Relaxed structures from a DFT study of Sn(NMe2)4 adsorbed on bare monoclinic ZrO2(-111)

They can include metastable forms and reference structures, such as a clean host or a free molecule. Learned potentials proposed many of the starting structures, and made any amorphous part.

A slab (C8H24N4O72SnZr36), relaxed in r2SCAN+rVV10 with the first 36 atoms held:
145
Lattice="11.9703 0 0 -4.9808 11.1149 0 0 0 33" pbc="T T F"
O 8.003 3.232 5
O 2.352 6.937 5
O -3.298 10.642 5
O 10.682 0.442 5.446
O 5.032 4.147 5.446
O -0.619 7.852 5.446
O 4.436 0.532 5.537
O -1.214 4.237 5.537
O 5.106 7.942 5.537
O 8.232 0.659 5.926
Zr 9.528 2.347 5.899
O 2.582 4.364 5.926
Zr 3.877 6.052 5.899
O -3.069 8.069 5.926
Zr -1.773 9.757 5.899
O 1.8 2.027 6.142
O 8.12 5.732 6.142
O 2.47 9.437 6.142
Zr 3.832 2.599 6.155
Zr -1.819 6.304 6.155
Zr 4.501 10.009 6.155
Zr 6.307 0.128 6.431
Zr 0.589 0.353 6.428
Zr 0.657 3.833 6.431
Zr 6.909 4.058 6.428
Zr 6.976 7.538 6.431
Zr 1.258 7.763 6.428
O 5.876 2.143 6.948
O 0.226 5.848 6.948
O 6.546 9.553 6.948
O -0.562 2.257 7.149
O 5.758 5.962 7.149
O 0.108 9.667 7.149
O 8.593 3.098 7.498
O 2.943 6.803 7.498
O -2.708 10.508 7.498
O 3.778 2.952 8.141
O -1.871 6.655 8.131
O 4.435 10.38 8.134
O 6.702 0.221 8.518
O 1.041 3.92 8.512
O 7.358 7.611 8.508
O 0.239 0.319 8.736
O 6.564 3.996 8.741
O 0.918 7.718 8.735
Zr -0.104 5.773 9.043
Zr 5.55 2.062 9.056
Zr 6.194 9.492 9.059
O 4.254 0.476 9.195
O -1.405 4.181 9.221
O 4.92 7.871 9.191
Zr -0.277 2.303 9.326
Zr 6.042 5.988 9.276
Zr 0.398 9.709 9.287
Zr 8.617 3.592 9.52
Zr 2.972 7.314 9.512
Zr -2.686 11.026 9.501
O 9.742 1.732 9.633
O 4.084 5.42 9.587
O -1.551 9.139 9.603
Zr -2.852 7.55 9.725
Zr 8.47 0.118 9.791
Zr 2.801 3.831 9.752
O 1.784 1.895 10.069
O 8.106 5.582 10.072
O 2.445 9.306 10.093
O -3.984 9.404 10.242
O 7.298 1.978 10.341
O 1.645 5.678 10.295
O -1.071 6.669 10.647
O 5.189 10.312 10.647
O 4.56 2.939 10.676
O -0.216 2.85 11.348
O 6.042 6.454 11.298
O 0.424 10.233 11.309
O 3.257 7.324 11.638
O 8.915 3.63 11.715
O -2.379 11.074 11.657
O -3.204 7.503 11.8
O 8.151 0.07 11.927
O 2.454 3.748 11.866
O 0.182 0.164 12.341
Zr 1.408 1.817 12.328
Zr 7.724 5.562 12.341
Zr -3.63 9.484 12.323
Zr 7.673 2.063 12.438
Zr 2.038 5.763 12.367
Zr 2.109 9.25 12.37
Zr -1.131 7.084 12.606
O 0.906 7.578 12.64
Zr 4.492 3.296 12.656
O 6.535 3.872 12.674
O 6.416 8.898 12.729
Zr 5.206 10.666 12.731
O 5.745 1.541 12.9
Zr -1.26 3.694 12.941
O 0.134 5.234 12.944
Zr 5.113 7.247 12.889
Zr -0.519 10.966 12.906
O -2.344 5.576 13.235
O -1.73 9.073 13.236
O 3.894 5.359 13.281
O 9.556 1.688 13.431
O 3.278 1.756 13.374
O 3.963 9.09 13.355
O 6.666 6.395 13.795
O 1.004 10.067 13.804
O 0.211 2.409 13.893
H 1.183 0.082 14.598
H -4.174 9.424 14.743
H 8.068 0.182 14.947
N 6.121 10.708 14.915
C -4.421 10.447 15.09
H 8.225 3.511 15.167
N -1.646 3.808 15.217
H 8.737 5.198 15.347
H 7.151 1.577 15.547
Sn 10.766 1.704 15.476
H 5.75 8.734 15.545
C 8.966 4.169 15.633
H 0.321 4.469 15.595
H -0.919 5.739 15.653
H 4.365 9.821 15.742
C 7.849 0.761 15.846
H 1.651 2.729 15.832
C 5.443 9.754 15.82
C -0.699 4.692 15.903
H -4.13 10.456 16.146
H 7.262 0.093 16.494
N 9.033 1.23 16.507
H 8.842 4.08 16.715
H 2.235 1.357 16.776
C 1.538 2.215 16.786
H 5.732 9.917 16.862
N 0.171 1.802 16.998
H -0.765 4.58 16.992
H 1.878 2.888 17.588
C 8.73 1.802 17.799
H 7.882 2.507 17.759
H 0.735 0.119 18.174
C 0.045 0.983 18.181
H 9.587 2.344 18.203
H 11.002 0.597 18.292
H 8.455 1.022 18.527
H 0.283 1.56 19.088

A slab (C8H24N4O72SnZr36), relaxed in r2SCAN+rVV10 with the first 36 atoms held:
145
Lattice="11.9703 0 0 -4.9808 11.1149 0 0 0 33" pbc="T T F"
O 8.003 3.232 5
O 2.352 6.937 5
O -3.298 10.642 5
O 10.682 0.442 5.446
O 5.032 4.147 5.446
O -0.619 7.852 5.446
O 4.436 0.532 5.537
O -1.214 4.237 5.537
O 5.106 7.942 5.537
O 8.232 0.659 5.926
Zr 9.528 2.347 5.899
O 2.582 4.364 5.926
Zr 3.877 6.052 5.899
O -3.069 8.069 5.926
Zr -1.773 9.757 5.899
O 1.8 2.027 6.142
O 8.12 5.732 6.142
O 2.47 9.437 6.142
Zr 3.832 2.599 6.155
Zr -1.819 6.304 6.155
Zr 4.501 10.009 6.155
Zr 6.307 0.128 6.431
Zr 0.589 0.353 6.428
Zr 0.657 3.833 6.431
Zr 6.909 4.058 6.428
Zr 6.976 7.538 6.431
Zr 1.258 7.763 6.428
O 5.876 2.143 6.948
O 0.226 5.848 6.948
O 6.546 9.553 6.948
O -0.562 2.257 7.149
O 5.758 5.962 7.149
O 0.108 9.667 7.149
O 8.593 3.098 7.498
O 2.943 6.803 7.498
O -2.708 10.508 7.498
O 3.778 2.952 8.141
O -1.87 6.656 8.131
O 4.435 10.38 8.134
O 6.702 0.221 8.517
O 1.041 3.921 8.512
O 7.359 7.611 8.508
O 0.239 0.32 8.736
O 6.564 3.997 8.741
O 0.918 7.718 8.735
Zr -0.103 5.773 9.043
Zr 5.551 2.063 9.056
Zr 6.194 9.492 9.059
O 4.255 0.476 9.194
O -1.405 4.181 9.22
O 4.92 7.871 9.19
Zr -0.277 2.303 9.326
Zr 6.043 5.989 9.276
Zr 0.399 9.709 9.287
Zr 8.618 3.592 9.52
Zr 2.972 7.314 9.512
Zr -2.685 11.027 9.501
O 9.743 1.732 9.633
O 4.085 5.42 9.588
O -1.55 9.139 9.604
Zr -2.851 7.55 9.726
Zr 8.47 0.118 9.79
Zr 2.801 3.831 9.752
O 1.785 1.895 10.068
O 8.107 5.582 10.072
O 2.445 9.305 10.092
O -3.983 9.405 10.241
O 7.298 1.978 10.341
O 1.646 5.678 10.295
O -1.071 6.668 10.648
O 5.189 10.311 10.647
O 4.56 2.937 10.677
O -0.215 2.852 11.347
O 6.044 6.458 11.297
O 0.426 10.238 11.309
O 3.259 7.325 11.638
O 8.917 3.629 11.716
O -2.377 11.075 11.656
O -3.203 7.505 11.8
O 8.151 0.069 11.925
O 2.454 3.749 11.866
O 0.182 0.166 12.335
Zr 1.409 1.817 12.324
Zr 7.725 5.563 12.34
Zr -3.628 9.486 12.322
Zr 7.675 2.063 12.437
Zr 2.039 5.764 12.367
Zr 2.112 9.251 12.37
Zr -1.13 7.085 12.606
O 0.907 7.579 12.638
Zr 4.494 3.297 12.656
O 6.536 3.874 12.667
O 6.419 8.899 12.73
Zr 5.208 10.668 12.731
O 5.749 1.544 12.911
Zr -1.259 3.695 12.941
O 0.136 5.235 12.948
Zr 5.114 7.249 12.888
Zr -0.516 10.968 12.906
O -2.343 5.578 13.235
O -1.727 9.075 13.235
O 3.896 5.359 13.28
O 9.553 1.681 13.433
O 3.28 1.757 13.371
O 3.965 9.092 13.356
O 6.667 6.395 13.795
O 1.007 10.067 13.804
O 0.212 2.413 13.889
H 1.197 0.088 14.586
H -4.157 9.429 14.735
N 6.137 10.71 14.913
H 8.077 0.194 14.992
H 8.213 3.461 15.133
C -4.404 10.452 15.081
N -1.666 3.798 15.213
H 8.69 5.157 15.328
Sn 10.782 1.703 15.48
H 5.778 8.734 15.541
C 8.935 4.131 15.612
H 0.283 4.497 15.613
H 7.144 1.535 15.679
H -0.982 5.742 15.659
H 4.387 9.813 15.741
H 1.655 2.78 15.794
C 5.465 9.751 15.818
C 7.877 0.733 15.92
C -0.744 4.699 15.911
H -4.108 10.462 16.135
N 9.073 1.222 16.545
H 7.341 0.023 16.568
H 2.277 1.41 16.716
C 1.567 2.257 16.745
H 8.795 4.033 16.691
H 5.755 9.915 16.86
N 0.211 1.821 16.979
H -0.818 4.585 16.998
H 1.911 2.929 17.547
C 8.803 1.791 17.844
H 7.942 2.48 17.83
H 0.826 0.148 18.144
C 0.119 0.998 18.162
H 9.664 2.35 18.219
H 11.086 0.591 18.287
H 8.567 1.009 18.585
H 0.359 1.578 19.067

A slab (C8H24N4O72SnZr36), relaxed in r2SCAN+rVV10 with the first 36 atoms held:
145
Lattice="11.9703 0 0 -4.9808 11.1149 0 0 0 33" pbc="T T F"
O 8.003 3.232 5
O 2.352 6.937 5
O -3.298 10.642 5
O 10.682 0.442 5.446
O 5.032 4.147 5.446
O -0.619 7.852 5.446
O 4.436 0.532 5.537
O -1.214 4.237 5.537
O 5.106 7.942 5.537
O 8.232 0.659 5.926
Zr 9.528 2.347 5.899
O 2.582 4.364 5.926
Zr 3.877 6.052 5.899
O -3.069 8.069 5.926
Zr -1.773 9.757 5.899
O 1.8 2.027 6.142
O 8.12 5.732 6.142
O 2.47 9.437 6.142
Zr 3.832 2.599 6.155
Zr -1.819 6.304 6.155
Zr 4.501 10.009 6.155
Zr 6.307 0.128 6.431
Zr 0.589 0.353 6.428
Zr 0.657 3.833 6.431
Zr 6.909 4.058 6.428
Zr 6.976 7.538 6.431
Zr 1.258 7.763 6.428
O 5.876 2.143 6.948
O 0.226 5.848 6.948
O 6.546 9.553 6.948
O -0.562 2.257 7.149
O 5.758 5.962 7.149
O 0.108 9.667 7.149
O 8.593 3.098 7.498
O 2.943 6.803 7.498
O -2.708 10.508 7.498
O 3.771 2.955 8.146
O -1.873 6.652 8.135
O 4.448 10.378 8.134
O 6.688 0.225 8.517
O 1.052 3.917 8.514
O 7.364 7.622 8.506
O 0.244 0.306 8.739
O 6.561 4.005 8.737
O 0.91 7.712 8.744
Zr -0.098 5.765 9.044
Zr 6.208 9.478 9.041
Zr 5.526 2.08 9.074
O 4.249 0.466 9.218
O -1.403 4.177 9.195
O 4.921 7.886 9.186
Zr -0.274 2.296 9.28
Zr 6.043 5.992 9.282
Zr 0.391 9.707 9.312
Zr 8.616 3.603 9.52
Zr 2.966 7.323 9.507
Zr -2.678 11.009 9.517
O 9.743 1.724 9.613
O 4.092 5.436 9.606
O -1.57 9.123 9.595
Zr -2.85 7.526 9.744
Zr 8.441 0.134 9.751
Zr 2.832 3.826 9.79
O 1.783 1.888 10.085
O 8.097 5.587 10.066
O 2.453 9.317 10.051
O 7.29 1.981 10.318
O 1.653 5.683 10.299
O -4.008 9.382 10.288
O 4.57 2.94 10.698
O -1.081 6.636 10.661
O 5.221 10.338 10.659
O -0.237 2.84 11.293
O 6.073 6.522 11.296
O 0.395 10.154 11.34
O 3.244 7.384 11.636
O 8.887 3.643 11.671
O -2.392 11.032 11.666
O -3.2 7.442 11.838
O 8.106 0.059 11.859
O 2.482 3.776 11.903
Zr 1.437 1.831 12.329
Zr 7.669 2.059 12.394
Zr 7.749 5.544 12.368
Zr 2.031 5.8 12.364
Zr 2.098 9.258 12.359
Zr -3.615 9.456 12.351
O 0.219 0.172 12.602
Zr -1.141 6.991 12.636
Zr 5.188 10.722 12.628
O 6.538 3.87 12.69
O 0.893 7.577 12.698
Zr 4.495 3.329 12.786
Zr -1.175 3.549 12.894
O 0.12 5.238 12.907
Zr 5.13 7.286 12.879
O 6.447 8.965 12.913
O 5.737 1.536 13
Zr -0.557 10.946 12.994
O 9.611 1.664 13.214
O -1.739 9.002 13.232
O 3.267 1.732 13.334
O 3.905 5.466 13.265
O -2.346 5.45 13.367
O 3.991 9.174 13.361
O 0.348 2.645 13.803
O 6.655 6.39 13.796
O 1.074 10.093 13.824
H 7.721 0.639 14.626
H 7.566 2.412 14.966
H -3.21 10.209 15.013
H 1.862 0.871 15.135
H 2.352 3.228 15.204
N 4.484 3.394 15.237
N -1.268 10.935 15.336
C 7.732 1.419 15.405
H 3 4.872 15.37
H 5.287 5.317 15.515
C -2.723 11.05 15.528
H 6.481 4.042 15.578
C 3.133 3.831 15.674
H -1.408 8.884 15.712
H 8.741 1.438 15.833
H 0.227 9.538 15.842
C 5.466 4.302 15.87
Sn 4.784 1.486 16.093
C -0.818 9.732 16.069
N 6.757 1.162 16.435
H 2.251 10.194 16.482
H -3.001 10.95 16.582
H 3.032 3.783 16.764
H 5.385 4.283 16.965
H -0.975 9.838 17.15
C 2.119 11.053 17.154
H 2.084 1.673 17.613
H 8.044 0.095 17.691
H 1.352 10.809 17.89
N 4.155 1.657 18.016
C 2.779 1.762 18.447
H 6.108 1.995 18.712
H 2.583 2.734 18.926
C 5.08 2.006 19.075
H 2.524 0.984 19.183
H 4.873 3.01 19.477
H 5.005 1.3 19.916
